Relaxed structures: P6/mmm CoSn(0001) on R-3m YOF(0001)

4 cells of CoSn(0001) on 7 of YOF(0001), with [2-1-10] along [41-50]; the film is strained by −4.2% and −4.2% in the plane and +2.4% along its normal. The learned potential PET-MAD placed the film on the substrate, for up to three pairs of terminations. DFT then relaxed up to 6 Å on each side of the interface, with the rest of the substrate held and the rest of the film rigid, and the same atoms of each slab alone.

The interface (36 Co, 42 F, 42 O, 36 Sn and 42 Y atoms), relaxed in r2SCAN+rVV10:
198
Lattice="-1.893 9.8364 0 -7.5721 -6.5576 0 0 0 44.8" pbc="T T F"
F -7.569 -2.182 6.854
F -3.784 -2.182 6.854
F -5.677 1.097 6.854
F -1.891 1.097 6.854
F -7.569 4.375 6.854
F -3.784 4.375 6.854
F -1.891 7.654 6.854
Y -7.572 -4.372 7.916
Y -5.679 -1.093 7.916
Y -1.893 -1.093 7.916
Y -7.572 2.186 7.916
Y -3.786 2.185 7.916
Y -5.679 5.464 7.916
Y -1.893 5.464 7.916
O -5.678 -3.279 8.488
O -7.571 0 8.488
O -3.784 0 8.488
O -9.464 3.279 8.488
O -5.678 3.279 8.488
O -1.892 3.279 8.488
O -3.784 6.558 8.488
O -7.572 -4.371 10.172
O -5.678 -1.092 10.172
O -1.893 -1.092 10.172
O -7.572 2.186 10.172
O -3.785 2.186 10.172
O -5.678 5.465 10.172
O -1.893 5.465 10.172
Y -5.68 -3.278 10.735
Y -7.573 0 10.735
Y -3.787 0 10.735
Y -0.001 0.001 10.735
Y -5.68 3.279 10.735
Y -1.894 3.279 10.735
Y -3.787 6.558 10.735
F -7.572 -2.186 11.794
F -3.786 -2.186 11.794
F -5.679 1.093 11.794
F -1.893 1.093 11.794
F -7.572 4.372 11.794
F -3.786 4.372 11.794
F -1.893 7.65 11.794
F -5.679 -3.279 13.151
F -7.572 0 13.151
F -3.786 0 13.151
F 0 0 13.151
F -5.679 3.279 13.151
F -1.893 3.279 13.151
F -3.786 6.558 13.151
Y -7.572 -2.186 14.197
Y -3.786 -2.186 14.197
Y -5.679 1.093 14.197
Y -1.893 1.093 14.197
Y -7.572 4.372 14.197
Y -3.786 4.372 14.197
Y -1.893 7.65 14.197
O -7.572 -4.372 14.753
O -5.679 -1.093 14.753
O -1.893 -1.093 14.753
O -7.572 2.186 14.753
O -3.786 2.186 14.753
O -5.679 5.465 14.753
O -1.893 5.465 14.753
O -7.572 -2.186 16.47
O -3.786 -2.186 16.47
O -5.679 1.093 16.47
O -1.893 1.093 16.47
O -7.572 4.372 16.47
O -3.786 4.372 16.47
O -1.893 7.65 16.47
Y -7.572 -4.372 17.025
Y -5.679 -1.093 17.025
Y -1.893 -1.093 17.025
Y -7.572 2.186 17.025
Y -3.786 2.186 17.025
Y -5.679 5.465 17.025
Y -1.893 5.465 17.025
F -5.679 -3.279 18.072
F -7.572 0 18.072
F -3.786 0 18.072
F 0 0 18.072
F -5.679 3.279 18.072
F -1.893 3.279 18.072
F -3.786 6.558 18.072
F -7.572 -4.372 19.432
F -5.675 -1.091 19.437
F -1.893 -1.093 19.437
F -7.574 2.181 19.438
F -3.788 2.19 19.437
F -5.679 5.466 19.438
F -1.894 5.464 19.437
Y -5.675 -3.281 20.481
Y -7.574 -0.006 20.479
Y -3.778 0.001 20.481
Y -0.006 -0.003 20.481
Y -5.683 3.286 20.481
Y -1.893 3.284 20.48
Y -3.788 6.558 20.496
O -7.566 -2.192 21.04
O -3.78 -2.183 21.049
O -5.677 1.095 21.042
O -1.891 1.102 21.041
O -7.582 4.368 21.04
O -3.79 4.379 21.049
O -1.897 7.641 21.048
O -5.665 -3.281 22.723
O -7.577 -0.012 22.724
O -3.768 -0.001 22.73
O -5.686 3.297 22.728
O -1.899 3.292 22.724
O -1.903 9.823 22.723
O -3.791 6.559 22.768
Y -7.552 -2.195 23.295
Y -3.796 -2.17 23.304
Y -5.679 1.096 23.272
Y -1.893 1.117 23.297
Y -7.595 4.358 23.294
Y -3.793 4.36 23.304
Y -1.877 7.644 23.301
F -7.572 -4.37 24.288
F -5.67 -1.084 24.299
F -7.572 2.172 24.297
F -3.797 2.193 24.301
F -1.835 -1.053 24.385
F -1.883 5.407 24.366
F -5.748 5.49 24.389
Sn -4.71 -3.914 26.86
Sn -0.966 -0.615 26.86
Sn -1.875 4.322 26.876
Sn -5.674 1.022 26.983
Co -6.618 -5.533 27.319
Co -7.093 -3.083 27.311
Co -5.196 -1.454 27.313
Co -7.567 -0.61 27.347
Co -3.315 0.19 27.34
Co -1.398 1.843 27.321
Co -8.049 1.859 27.301
Co -3.758 2.661 27.31
Co -6.125 3.485 27.345
Co -4.23 5.128 27.348
Co -2.367 6.779 27.35
Co -2.832 -2.28 27.353
Sn -7.558 -4.443 29.399
Sn -6.62 -1.717 29.392
Sn -3.783 -1.171 29.401
Sn -8.505 0.49 29.399
Sn -2.82 1.563 29.392
Sn -7.559 3.216 29.392
Sn -4.708 3.749 29.4
Sn -3.771 6.487 29.42
Co -6.611 -5.536 31.525
Sn -4.719 -3.897 31.509
Co -7.086 -3.075 31.523
Co -2.829 -2.256 31.532
Co -5.196 -1.438 31.524
Co -7.559 -0.616 31.523
Sn -0.934 -0.617 31.509
Co -3.301 0.202 31.522
Sn -5.666 1.022 31.503
Co -8.031 1.845 31.522
Co -1.408 1.841 31.525
Co -3.77 2.659 31.523
Co -6.138 3.481 31.524
Sn -1.878 4.301 31.507
Co -4.244 5.117 31.53
Co -2.35 6.763 31.532
Sn -7.558 -4.443 33.666
Sn -6.613 -1.71 33.666
Sn -3.772 -1.164 33.666
Sn -8.504 0.475 33.666
Sn -2.827 1.569 33.666
Sn -7.559 3.208 33.666
Sn -4.718 3.754 33.666
Sn -3.773 6.487 33.666
Co -6.614 -5.536 35.791
Co -7.089 -3.076 35.79
Co -2.828 -2.257 35.791
Co -5.194 -1.436 35.789
Co -7.561 -0.618 35.791
Co -3.303 0.203 35.79
Co -8.035 1.842 35.79
Co -1.408 1.843 35.789
Co -3.775 2.661 35.791
Co -6.14 3.482 35.789
Co -4.249 5.121 35.79
Co -2.354 6.761 35.789
Sn -4.722 -3.896 35.858
Sn -0.936 -0.617 35.858
Sn -5.669 1.023 35.858
Sn -1.883 4.301 35.858
Sn -7.56 -4.442 38.003
Sn -6.613 -1.71 38.001
Sn -3.773 -1.163 38.003
Sn -8.506 0.476 38.003
Sn -2.827 1.569 38.001
Sn -7.559 3.208 38.001
Sn -4.72 3.755 38.003
Sn -3.773 6.487 38.001

The strained slab of P6/mmm CoSn(0001) alone (36 Co and 36 Sn atoms), relaxed in r2SCAN+rVV10:
72
Lattice="-1.893 9.8364 0 -7.5721 -6.5576 0 0 0 25.6" pbc="T T F"
Sn -4.733 -3.876 7.254
Sn -0.947 -0.597 7.255
Sn -5.68 1.041 7.254
Sn -1.895 4.321 7.255
Co -6.611 -5.532 7.736
Co -7.1 -3.067 7.731
Co -2.824 -2.256 7.736
Co -5.192 -1.417 7.735
Co -7.559 -0.614 7.736
Co -3.314 0.21 7.732
Co -8.046 1.851 7.732
Co -1.405 1.863 7.736
Co -3.771 2.661 7.736
Co -6.139 3.501 7.735
Co -4.261 5.127 7.732
Co -2.354 6.78 7.736
Sn -7.557 -4.436 9.803
Sn -6.611 -1.704 9.801
Sn -3.771 -1.16 9.802
Sn -8.505 0.482 9.802
Sn -2.825 1.571 9.802
Sn -7.558 3.213 9.802
Sn -4.718 3.758 9.802
Sn -3.772 6.489 9.802
Co -6.611 -5.531 11.931
Sn -4.718 -3.892 11.91
Co -7.085 -3.071 11.93
Co -2.825 -2.253 11.93
Co -5.192 -1.432 11.931
Co -7.558 -0.613 11.93
Sn -0.932 -0.613 11.91
Co -3.299 0.207 11.93
Sn -5.665 1.027 11.91
Co -8.031 1.847 11.93
Co -1.405 1.847 11.931
Co -3.772 2.665 11.93
Co -6.138 3.486 11.93
Sn -1.879 4.305 11.91
Co -4.245 5.125 11.93
Co -2.352 6.765 11.931
Sn -7.556 -4.438 14.069
Sn -6.612 -1.705 14.069
Sn -3.77 -1.159 14.069
Sn -8.503 0.48 14.069
Sn -2.826 1.573 14.069
Sn -7.558 3.213 14.069
Sn -4.717 3.759 14.069
Sn -3.772 6.492 14.069
Co -6.613 -5.532 16.194
Co -7.088 -3.071 16.193
Co -2.827 -2.253 16.194
Co -5.192 -1.431 16.192
Co -7.559 -0.614 16.194
Co -3.302 0.207 16.193
Co -8.034 1.847 16.193
Co -1.406 1.848 16.192
Co -3.773 2.665 16.194
Co -6.139 3.487 16.192
Co -4.248 5.126 16.193
Co -2.353 6.766 16.192
Sn -4.721 -3.891 16.261
Sn -0.935 -0.612 16.261
Sn -5.667 1.027 16.261
Sn -1.881 4.306 16.261
Sn -7.558 -4.438 18.406
Sn -6.611 -1.705 18.404
Sn -3.772 -1.159 18.406
Sn -8.505 0.481 18.406
Sn -2.825 1.573 18.404
Sn -7.558 3.213 18.404
Sn -4.719 3.759 18.406
Sn -3.772 6.492 18.404

The interface (36 Co, 42 F, 42 O, 36 Sn and 42 Y atoms), relaxed in r2SCAN+rVV10:
198
Lattice="-1.893 9.8364 0 -7.5721 -6.5576 0 0 0 44.8" pbc="T T F"
F -7.569 -2.182 6.638
F -3.784 -2.182 6.638
F -5.677 1.097 6.638
F -1.891 1.097 6.638
F -7.569 4.375 6.638
F -3.784 4.375 6.638
F -1.891 7.654 6.638
Y -7.572 -4.372 7.701
Y -5.679 -1.093 7.701
Y -1.893 -1.093 7.701
Y -7.572 2.186 7.701
Y -3.786 2.185 7.701
Y -5.679 5.464 7.701
Y -1.893 5.464 7.701
O -5.678 -3.279 8.272
O -7.571 0 8.272
O -3.784 0 8.272
O -9.464 3.279 8.272
O -5.678 3.279 8.272
O -1.892 3.279 8.272
O -3.784 6.558 8.272
O -7.572 -4.371 9.957
O -5.678 -1.092 9.957
O -1.893 -1.092 9.957
O -7.572 2.186 9.957
O -3.785 2.186 9.957
O -5.678 5.465 9.957
O -1.893 5.465 9.957
Y -5.68 -3.278 10.519
Y -7.573 0 10.519
Y -3.787 0 10.519
Y -0.001 0.001 10.519
Y -5.68 3.279 10.519
Y -1.894 3.279 10.519
Y -3.787 6.558 10.519
F -7.572 -2.186 11.579
F -3.786 -2.186 11.579
F -5.679 1.093 11.579
F -1.893 1.093 11.579
F -7.572 4.372 11.579
F -3.786 4.372 11.579
F -1.893 7.65 11.579
F -5.679 -3.279 12.935
F -7.572 0 12.935
F -3.786 0 12.935
F 0 0 12.935
F -5.679 3.279 12.935
F -1.893 3.279 12.935
F -3.786 6.558 12.935
Y -7.572 -2.186 13.981
Y -3.786 -2.186 13.981
Y -5.679 1.093 13.981
Y -1.893 1.093 13.981
Y -7.572 4.372 13.981
Y -3.786 4.372 13.981
Y -1.893 7.65 13.981
O -7.572 -4.372 14.537
O -5.679 -1.093 14.537
O -1.893 -1.093 14.537
O -7.572 2.186 14.537
O -3.786 2.186 14.537
O -5.679 5.465 14.537
O -1.893 5.465 14.537
O -7.572 -2.186 16.254
O -3.786 -2.186 16.254
O -5.679 1.093 16.254
O -1.893 1.093 16.254
O -7.572 4.372 16.254
O -3.786 4.372 16.254
O -1.893 7.65 16.254
Y -7.572 -4.372 16.81
Y -5.679 -1.093 16.81
Y -1.893 -1.093 16.81
Y -7.572 2.186 16.81
Y -3.786 2.186 16.81
Y -5.679 5.465 16.81
Y -1.893 5.465 16.81
F -5.679 -3.279 17.856
F -7.572 0 17.856
F -3.786 0 17.856
F 0 0 17.856
F -5.679 3.279 17.856
F -1.893 3.279 17.856
F -3.786 6.558 17.856
F -7.572 -4.372 19.216
F -5.679 -1.093 19.216
F -1.893 -1.093 19.214
F -7.572 2.186 19.214
F -3.786 2.186 19.213
F -5.679 5.464 19.216
F -1.893 5.465 19.214
Y -5.679 -3.279 20.259
Y -7.571 0.004 20.262
Y -3.787 0.001 20.262
Y -0.004 -0.002 20.262
Y -5.677 3.279 20.262
Y -1.894 3.277 20.262
Y -3.783 6.555 20.262
O -7.574 -2.184 20.82
O -3.783 -2.186 20.82
O -5.678 1.096 20.822
O -1.897 1.092 20.821
O -7.573 4.369 20.82
O -3.784 4.369 20.822
O -1.893 7.651 20.821
O -5.679 -3.279 22.499
O -7.569 0.008 22.505
O -3.791 0.003 22.508
O -0.008 -0.001 22.505
O -5.673 3.281 22.508
O -1.894 3.273 22.508
O -3.781 6.551 22.505
Y -7.57 -2.183 23.063
Y -3.785 -2.189 23.064
Y -5.676 1.098 23.075
Y -1.899 1.093 23.075
Y -7.575 4.372 23.063
Y -3.783 4.367 23.075
Y -1.893 7.651 23.074
F -7.561 -4.384 24.105
F -5.696 -1.097 24.105
F -1.91 -1.11 24.104
F -7.579 2.21 24.105
F -3.786 2.186 24.143
F -5.674 5.481 24.106
F -1.869 5.458 24.103
Sn -5.675 -3.298 27.099
Sn -4.704 -0.569 27.106
Sn -1.876 0.002 27.107
Sn -6.61 1.599 27.107
Sn -0.949 2.738 27.107
Sn -5.69 4.336 27.106
Sn -2.859 4.9 27.106
Sn -1.888 7.634 27.093
Sn -7.568 -1.111 29.217
Sn -3.781 2.168 29.22
Sn -8.513 3.807 29.217
Sn -4.728 7.087 29.217
Co -7.095 -3.569 29.294
Co -5.199 -1.93 29.289
Co -3.303 -0.288 29.304
Co -5.669 0.523 29.304
Co -8.039 1.346 29.286
Co -1.413 1.356 29.301
Co -6.148 2.981 29.299
Co -1.894 3.81 29.304
Co -4.262 4.624 29.304
Co -6.621 5.444 29.293
Co -2.365 6.266 29.281
Co -2.834 8.729 29.287
Sn -5.674 -3.297 31.406
Sn -4.723 -0.567 31.411
Sn -1.883 -0.016 31.41
Sn -6.622 1.616 31.41
Sn -0.942 2.719 31.412
Sn -5.679 4.35 31.412
Sn -2.839 4.905 31.41
Sn -1.889 7.632 31.402
Co -7.094 -3.57 33.552
Co -5.201 -1.931 33.552
Sn -7.567 -1.111 33.552
Co -3.308 -0.291 33.552
Co -5.674 0.528 33.552
Co -8.041 1.348 33.552
Co -1.415 1.348 33.552
Sn -3.781 2.168 33.552
Co -6.148 2.988 33.552
Sn -8.514 3.807 33.552
Co -1.888 3.807 33.552
Co -4.255 4.627 33.552
Co -6.621 5.447 33.552
Co -2.362 6.266 33.552
Sn -4.728 7.086 33.552
Co -2.835 8.726 33.552
Sn -5.673 -3.296 35.679
Sn -4.727 -0.563 35.68
Sn -1.887 -0.017 35.679
Sn -6.62 1.623 35.679
Sn -0.941 2.715 35.68
Sn -5.674 4.355 35.68
Sn -2.833 4.901 35.679
Sn -1.887 7.634 35.68
Co -7.095 -3.561 37.748
Co -5.208 -1.929 37.748
Co -3.309 -0.282 37.748
Co -5.672 0.53 37.747
Co -1.422 1.35 37.748
Co -8.041 1.357 37.748
Co -6.154 2.989 37.748
Co -1.886 3.808 37.747
Co -4.255 4.636 37.748
Co -6.619 5.448 37.747
Co -2.368 6.268 37.748
Co -2.833 8.727 37.747
Sn -7.571 -1.101 38.284
Sn -3.785 2.178 38.284
Sn -8.518 3.817 38.284
Sn -4.732 7.096 38.284

The strained slab of P6/mmm CoSn(0001) alone (36 Co and 36 Sn atoms), relaxed in r2SCAN+rVV10:
72
Lattice="-1.893 9.8364 0 -7.5721 -6.5576 0 0 0 25.6" pbc="T T F"
Sn -5.676 -3.298 7.216
Sn -4.729 -0.565 7.218
Sn -1.89 -0.02 7.216
Sn -6.623 1.62 7.216
Sn -0.943 2.714 7.218
Sn -5.675 4.354 7.218
Sn -2.836 4.899 7.216
Sn -1.889 7.632 7.218
Sn -7.569 -1.112 9.335
Sn -3.783 2.167 9.335
Sn -8.515 3.806 9.335
Sn -4.729 7.085 9.335
Co -7.096 -3.571 9.411
Co -5.203 -1.932 9.407
Co -3.309 -0.292 9.411
Co -5.676 0.527 9.411
Co -8.042 1.347 9.411
Co -1.417 1.347 9.407
Co -6.149 2.986 9.407
Co -1.89 3.806 9.411
Co -4.256 4.626 9.411
Co -6.622 5.446 9.411
Co -2.363 6.265 9.407
Co -2.836 8.725 9.411
Sn -5.676 -3.298 11.525
Sn -4.729 -0.566 11.525
Sn -1.889 -0.019 11.525
Sn -6.622 1.62 11.525
Sn -0.943 2.713 11.525
Sn -5.676 4.352 11.525
Sn -2.836 4.899 11.525
Sn -1.89 7.631 11.525
Co -7.095 -3.572 13.668
Co -5.202 -1.933 13.668
Sn -7.569 -1.113 13.668
Co -3.309 -0.293 13.668
Co -5.676 0.526 13.668
Co -8.042 1.346 13.668
Co -1.416 1.346 13.668
Sn -3.783 2.166 13.668
Co -6.149 2.985 13.668
Sn -8.515 3.805 13.668
Co -1.89 3.805 13.668
Co -4.256 4.625 13.668
Co -6.622 5.445 13.668
Co -2.363 6.264 13.668
Sn -4.729 7.084 13.668
Co -2.836 8.723 13.668
Sn -5.674 -3.298 15.795
Sn -4.728 -0.566 15.796
Sn -1.888 -0.019 15.795
Sn -6.621 1.621 15.795
Sn -0.942 2.713 15.796
Sn -5.675 4.353 15.796
Sn -2.835 4.899 15.795
Sn -1.889 7.632 15.796
Co -7.096 -3.563 17.863
Co -5.209 -1.931 17.864
Co -3.31 -0.284 17.863
Co -5.674 0.528 17.863
Co -1.423 1.347 17.864
Co -8.043 1.355 17.863
Co -6.156 2.987 17.864
Co -1.887 3.806 17.863
Co -4.257 4.634 17.863
Co -6.62 5.446 17.863
Co -2.37 6.266 17.864
Co -2.834 8.725 17.863
Sn -7.572 -1.103 18.4
Sn -3.786 2.176 18.4
Sn -8.519 3.815 18.4
Sn -4.733 7.094 18.4

The interface (36 Co, 42 F, 42 O, 36 Sn and 42 Y atoms), relaxed in r2SCAN+rVV10:
198
Lattice="-1.893 9.8364 0 -7.5721 -6.5576 0 0 0 46.08" pbc="T T F"
F -7.569 -2.182 6.838
F -3.784 -2.182 6.838
F -5.677 1.097 6.838
F -1.891 1.097 6.838
F -7.569 4.375 6.838
F -3.784 4.375 6.838
F -1.891 7.654 6.838
Y -7.572 -4.372 7.9
Y -5.679 -1.093 7.9
Y -1.893 -1.093 7.9
Y -7.572 2.186 7.9
Y -3.786 2.185 7.9
Y -5.679 5.464 7.9
Y -1.893 5.464 7.9
O -5.678 -3.279 8.471
O -7.571 0 8.471
O -3.784 0 8.471
O -9.464 3.279 8.471
O -5.678 3.279 8.471
O -1.892 3.279 8.471
O -3.784 6.558 8.471
O -7.572 -4.371 10.156
O -5.678 -1.092 10.156
O -1.893 -1.092 10.156
O -7.572 2.186 10.156
O -3.785 2.186 10.156
O -5.678 5.465 10.156
O -1.893 5.465 10.156
Y -5.68 -3.278 10.719
Y -7.573 0 10.719
Y -3.787 0 10.719
Y -0.001 0.001 10.719
Y -5.68 3.279 10.719
Y -1.894 3.279 10.719
Y -3.787 6.558 10.719
F -7.572 -2.186 11.778
F -3.786 -2.186 11.778
F -5.679 1.093 11.778
F -1.893 1.093 11.778
F -7.572 4.372 11.778
F -3.786 4.372 11.778
F -1.893 7.65 11.778
F -5.679 -3.279 13.135
F -7.572 0 13.135
F -3.786 0 13.135
F 0 0 13.135
F -5.679 3.279 13.135
F -1.893 3.279 13.135
F -3.786 6.558 13.135
Y -7.572 -2.186 14.181
Y -3.786 -2.186 14.181
Y -5.679 1.093 14.181
Y -1.893 1.093 14.181
Y -7.572 4.372 14.181
Y -3.786 4.372 14.181
Y -1.893 7.65 14.181
O -7.572 -4.372 14.736
O -5.679 -1.093 14.736
O -1.893 -1.093 14.736
O -7.572 2.186 14.736
O -3.786 2.186 14.736
O -5.679 5.465 14.736
O -1.893 5.465 14.736
O -7.572 -2.186 16.453
O -3.786 -2.186 16.453
O -5.679 1.093 16.453
O -1.893 1.093 16.453
O -7.572 4.372 16.453
O -3.786 4.372 16.453
O -1.893 7.65 16.453
Y -7.572 -4.372 17.009
Y -5.679 -1.093 17.009
Y -1.893 -1.093 17.009
Y -7.572 2.186 17.009
Y -3.786 2.186 17.009
Y -5.679 5.465 17.009
Y -1.893 5.465 17.009
F -5.679 -3.279 18.055
F -7.572 0 18.055
F -3.786 0 18.055
F 0 0 18.055
F -5.679 3.279 18.055
F -1.893 3.279 18.055
F -3.786 6.558 18.055
F -7.569 -4.372 19.416
F -5.68 -1.095 19.415
F -1.894 -1.095 19.416
F -7.57 2.186 19.415
F -3.787 2.188 19.416
F -5.679 5.465 19.409
F -1.894 5.466 19.415
Y -5.68 -3.284 20.466
Y -7.572 0 20.458
Y -3.786 -0.012 20.459
Y -9.455 3.284 20.459
Y -5.674 3.28 20.466
Y -1.903 3.285 20.459
Y -3.79 6.561 20.466
O -7.575 -2.187 21.022
O -3.792 -2.199 21.024
O -5.676 1.09 21.022
O -1.893 1.092 21.01
O -7.558 4.373 21.024
O -3.795 4.383 21.023
O -1.892 7.654 21.022
O -5.688 -3.283 22.721
O -7.572 0 22.701
O -3.784 -0.028 22.695
O -9.442 3.294 22.695
O -5.671 3.273 22.72
O -1.918 3.29 22.695
O -3.786 6.567 22.72
Y -1.893 1.092 23.245
Y -7.587 -2.181 23.266
Y -3.796 -2.195 23.287
Y -5.676 1.077 23.266
Y -7.559 4.367 23.287
Y -3.789 4.384 23.286
Y -1.882 7.66 23.266
F -7.659 -4.328 24.303
F -5.675 -1.097 24.326
F -1.812 -1.04 24.303
F -3.78 2.089 24.301
F -7.57 2.19 24.326
F -5.679 5.463 24.338
F -1.9 5.463 24.324
Sn -6.498 -4.99 26.973
Sn -2.966 -1.739 26.974
Sn -7.58 -0.013 26.953
Sn -3.814 3.413 26.975
Sn -4.741 0.535 28.642
Sn -0.954 3.805 28.64
Sn -1.907 8.727 28.639
Sn -5.689 5.45 28.733
Co -6.148 -3.509 29.014
Co -6.598 -1.164 29.012
Co -2.362 -0.226 28.966
Co -0.537 1.333 28.973
Co -7.076 1.417 29.006
Co -2.805 2.133 28.973
Co -5.267 2.975 29.021
Co -1.497 6.266 29.013
Co -3.755 7.052 29.022
Co -4.362 -1.939 29.059
Co -7.525 3.736 29.06
Co -3.284 4.722 29.054
Sn -6.644 -4.941 31.09
Sn -2.853 -1.636 31.089
Sn -7.58 -0.011 31.087
Sn -1.902 1.079 31.139
Sn -3.779 3.264 31.09
Sn -5.704 -2.206 31.175
Sn -6.621 2.708 31.175
Sn -2.846 6.014 31.175
Co -6.161 -3.563 33.254
Co -4.268 -1.924 33.254
Co -6.634 -1.104 33.254
Co -2.375 -0.284 33.254
Sn -4.741 0.535 33.254
Co -7.107 1.355 33.254
Co -0.482 1.355 33.254
Co -2.848 2.175 33.254
Co -5.214 2.994 33.254
Co -7.58 3.814 33.254
Sn -0.955 3.814 33.254
Co -3.321 4.634 33.254
Sn -5.687 5.454 33.254
Co -1.428 6.273 33.254
Co -3.794 7.093 33.254
Sn -1.901 8.732 33.254
Sn -6.634 -4.929 35.342
Sn -2.848 -1.65 35.342
Sn -7.58 -0.011 35.342
Sn -3.795 3.268 35.342
Sn -5.687 -2.194 35.426
Sn -1.901 1.085 35.426
Sn -6.634 2.724 35.426
Sn -2.848 6.003 35.426
Co -6.177 -3.618 37.491
Co -4.209 -1.915 37.491
Co -6.671 -1.063 37.49
Co -2.391 -0.339 37.491
Co -7.123 1.3 37.491
Co -0.423 1.364 37.491
Co -2.885 2.216 37.49
Co -5.156 3.003 37.491
Co -7.617 3.855 37.49
Co -3.338 4.579 37.491
Co -1.37 6.282 37.491
Co -3.831 7.134 37.49
Sn -4.739 0.533 37.832
Sn -0.953 3.812 37.832
Sn -5.686 5.451 37.832
Sn -1.899 8.73 37.832
Sn -5.684 -2.198 39.559
Sn -1.898 1.081 39.559
Sn -6.631 2.72 39.559
Sn -2.845 5.999 39.559

The strained slab of P6/mmm CoSn(0001) alone (36 Co and 36 Sn atoms), relaxed in r2SCAN+rVV10:
72
Lattice="-1.893 9.8364 0 -7.5721 -6.5576 0 0 0 25.92" pbc="T T F"
Sn -6.637 -4.939 6.66
Sn -2.852 -1.661 6.66
Sn -7.582 -0.022 6.66
Sn -3.797 3.257 6.66
Sn -4.744 0.524 8.378
Sn -0.958 3.803 8.377
Sn -5.691 5.442 8.377
Sn -1.905 8.721 8.377
Co -6.141 -3.508 8.716
Co -4.337 -1.947 8.722
Co -6.592 -1.166 8.721
Co -2.355 -0.229 8.716
Co -0.551 1.332 8.721
Co -7.088 1.41 8.716
Co -2.806 2.113 8.721
Co -5.284 2.972 8.721
Co -7.538 3.752 8.721
Co -3.301 4.689 8.716
Co -1.498 6.25 8.721
Co -3.752 7.031 8.721
Sn -6.637 -4.939 10.796
Sn -2.85 -1.66 10.796
Sn -7.583 -0.02 10.796
Sn -3.797 3.258 10.796
Sn -5.691 -2.208 10.871
Sn -1.905 1.071 10.871
Sn -6.638 2.71 10.871
Sn -2.852 5.989 10.871
Co -6.164 -3.572 12.96
Co -4.271 -1.933 12.96
Co -6.637 -1.113 12.96
Co -2.378 -0.293 12.96
Sn -4.744 0.526 12.96
Co -7.11 1.346 12.96
Co -0.485 1.346 12.96
Co -2.851 2.166 12.96
Co -5.217 2.985 12.96
Co -7.584 3.805 12.96
Sn -0.958 3.805 12.96
Co -3.324 4.625 12.96
Sn -5.691 5.445 12.96
Co -1.431 6.264 12.96
Co -3.798 7.084 12.96
Sn -1.905 8.723 12.96
Sn -6.637 -4.938 15.048
Sn -2.851 -1.659 15.048
Sn -7.584 -0.02 15.048
Sn -3.798 3.259 15.048
Sn -5.691 -2.203 15.132
Sn -1.905 1.076 15.132
Sn -6.637 2.715 15.132
Sn -2.851 5.994 15.132
Co -6.18 -3.627 17.197
Co -4.212 -1.924 17.197
Co -6.674 -1.072 17.196
Co -2.394 -0.348 17.197
Co -7.127 1.291 17.197
Co -0.426 1.355 17.197
Co -2.888 2.207 17.196
Co -5.159 2.994 17.197
Co -7.62 3.846 17.196
Co -3.341 4.57 17.197
Co -1.373 6.273 17.197
Co -3.834 7.125 17.196
Sn -4.742 0.524 17.538
Sn -0.956 3.803 17.538
Sn -5.689 5.442 17.538
Sn -1.903 8.721 17.538
Sn -5.687 -2.207 19.265
Sn -1.901 1.072 19.265
Sn -6.634 2.711 19.265
Sn -2.848 5.99 19.265
